Relaxed surfaces of Y2Os (I4/mmm)

Miller indices refer to the conventional cell with roughly a = 3.4 Å, c = 13.3 Å. A slab's termination, or an adsorbate's site, needn't be the most stable one. Unless it was free, the lattice is the bulk crystal's, which may come from another functional.

A (001) slab (2 Os and 4 Y atoms), relaxed in r2SCAN+rVV10:
6
Lattice="3.3891 0 0 0 3.3891 0 0 0 25.1591" pbc="T T F"
Y 0 0 7.642
Os 1.695 1.695 9.248
Y 0 0 10.932
Y 1.695 1.695 14.227
Os 0 0 15.911
Y 1.695 1.695 17.517
